Relaxed structures from a DFT study of SiClF adsorbed on Si-terminated Mo5Si3(110)

They can include metastable forms and reference structures, such as a clean host or a free molecule. Learned potentials proposed many of the starting structures, and made any amorphous part.

A slab (ClFMo30Si25), relaxed in rev-vdW-DF2 with the first 21 atoms held:
57
Lattice="10.0396 0 0 -0.743 10.012 0 0 0 22.5" pbc="T T F"
Si 9.141 0.834 6
Si 7.344 2.503 6
Si 5.547 4.172 6
Si 3.75 5.84 6
Si 1.953 7.509 6
Si 0.156 9.178 6
Mo 6.842 0.161 7.01
Mo 1.4 1.508 7.01
Mo 3.248 3.498 7.01
Mo 7.846 4.845 7.01
Mo -0.346 6.835 7.01
Mo 4.251 8.183 7.01
Si 4.121 0.834 7.129
Si 0.527 4.172 7.129
Si 6.973 7.509 7.129
Mo 8.93 2.409 8.058
Mo 5.758 2.597 8.058
Mo 5.335 5.746 8.058
Mo 2.164 5.935 8.058
Mo 1.741 9.083 8.058
Mo 8.61 9.272 8.058
Mo 5.007 0.012 9.437
Si 0.771 0.839 9.38
Si 7.457 0.824 9.407
Mo 3.239 1.654 9.42
Mo 1.408 3.353 9.426
Si 3.869 4.174 9.38
Si 7.226 4.169 9.38
Mo -0.353 4.989 9.426
Mo 7.856 6.689 9.418
Si 0.282 7.504 9.38
Si 3.635 7.52 9.407
Mo 6.087 8.331 9.437
Mo 8.934 2.412 10.726
Mo 5.747 2.577 10.728
Mo 5.348 5.768 10.728
Mo 2.161 5.93 10.726
Mo 1.76 9.096 10.728
Mo 8.589 9.258 10.728
Mo 1.405 1.51 11.737
Mo 3.246 3.493 11.737
Mo 7.849 4.848 11.736
Mo -0.349 6.831 11.737
Si 4.099 0.855 11.802
Si 0.528 4.171 11.833
Si 6.999 7.484 11.802
Mo 6.878 0.196 11.874
Mo 4.219 8.144 11.874
Si 5.548 4.173 12.744
Si 0.154 9.176 12.744
Si 9.173 0.83 12.772
Si 7.338 2.532 12.774
Si 3.756 5.808 12.772
Si 1.923 7.513 12.774
Si 5.199 9.155 13.946
F 4.281 10.005 14.978
Cl 6.396 8.045 15.254

A slab (ClFMo30Si25), relaxed in rev-vdW-DF2 with the first 21 atoms held:
57
Lattice="10.0396 0 0 -0.743 10.012 0 0 0 22.5" pbc="T T F"
Si 9.141 0.834 6
Si 7.344 2.503 6
Si 5.547 4.172 6
Si 3.75 5.84 6
Si 1.953 7.509 6
Si 0.156 9.178 6
Mo 6.842 0.161 7.01
Mo 1.4 1.508 7.01
Mo 3.248 3.498 7.01
Mo 7.846 4.845 7.01
Mo -0.346 6.835 7.01
Mo 4.251 8.183 7.01
Si 4.121 0.834 7.129
Si 0.527 4.172 7.129
Si 6.973 7.509 7.129
Mo 8.93 2.409 8.058
Mo 5.758 2.597 8.058
Mo 5.335 5.746 8.058
Mo 2.164 5.935 8.058
Mo 1.741 9.083 8.058
Mo 8.61 9.272 8.058
Mo 5.004 0.013 9.429
Si 0.774 0.833 9.384
Si 7.469 0.828 9.381
Mo 3.24 1.656 9.432
Mo 1.409 3.349 9.425
Si 3.866 4.173 9.38
Si 7.206 4.182 9.375
Mo -0.358 4.989 9.424
Mo 7.849 6.688 9.432
Si 0.282 7.503 9.38
Si 3.63 7.5 9.379
Mo 6.088 8.322 9.432
Mo 8.95 2.422 10.724
Mo 5.729 2.583 10.716
Mo 2.166 5.906 10.736
Mo 1.757 9.115 10.719
Mo 8.594 9.25 10.737
Mo 5.316 5.748 10.774
Mo 6.826 0.146 11.735
Mo 7.875 4.851 11.715
Mo -0.351 6.818 11.728
Mo 4.265 8.226 11.725
Si 4.12 0.838 11.838
Mo 1.394 1.495 11.762
Mo 3.246 3.482 11.824
Si 0.526 4.174 11.802
Si 6.971 7.503 11.841
Si 7.335 2.488 12.731
Si 1.944 7.514 12.717
Si 9.14 0.832 12.767
Si 5.601 4.154 12.753
Si 0.157 9.17 12.765
Si 3.778 5.92 12.888
Si 2.922 3.96 14.195
F 1.531 4.385 14.903
Cl 4.076 3.419 15.831

A slab (ClFMo30Si25), relaxed in rev-vdW-DF2 with the first 21 atoms held:
57
Lattice="10.0396 0 0 -0.743 10.012 0 0 0 22.5" pbc="T T F"
Si 9.141 0.834 6
Si 7.344 2.503 6
Si 5.547 4.172 6
Si 3.75 5.84 6
Si 1.953 7.509 6
Si 0.156 9.178 6
Mo 6.842 0.161 7.01
Mo 1.4 1.508 7.01
Mo 3.248 3.498 7.01
Mo 7.846 4.845 7.01
Mo -0.346 6.835 7.01
Mo 4.251 8.183 7.01
Si 4.121 0.834 7.129
Si 0.527 4.172 7.129
Si 6.973 7.509 7.129
Mo 8.93 2.409 8.058
Mo 5.758 2.597 8.058
Mo 5.335 5.746 8.058
Mo 2.164 5.935 8.058
Mo 1.741 9.083 8.058
Mo 8.61 9.272 8.058
Mo 4.998 0.013 9.432
Si 0.786 0.821 9.375
Si 7.462 0.835 9.381
Mo 3.238 1.647 9.432
Mo 1.408 3.35 9.422
Si 3.868 4.174 9.379
Si 7.219 4.17 9.384
Mo -0.359 4.991 9.424
Mo 7.857 6.691 9.432
Si 0.281 7.503 9.382
Si 3.617 7.513 9.38
Mo 6.088 8.328 9.428
Mo 8.942 2.432 10.725
Mo 5.737 2.579 10.738
Mo 5.366 5.764 10.719
Mo 2.137 5.935 10.736
Mo 8.598 9.243 10.716
Mo 1.745 9.064 10.777
Mo 6.83 0.144 11.735
Mo 1.405 1.541 11.712
Mo 3.232 3.491 11.726
Mo 4.292 8.199 11.727
Si 4.116 0.832 11.841
Si 0.53 4.172 11.798
Mo 7.834 4.839 11.762
Mo -0.363 6.831 11.827
Si 6.976 7.51 11.837
Si 9.127 0.826 12.731
Si 3.756 5.832 12.716
Si 7.343 2.502 12.768
Si 5.54 4.173 12.765
Si 0.135 9.233 12.757
Si 2.024 7.537 12.889
Si 0.109 6.545 14.202
Cl 0.766 4.857 15.227
F -0.382 7.48 15.422
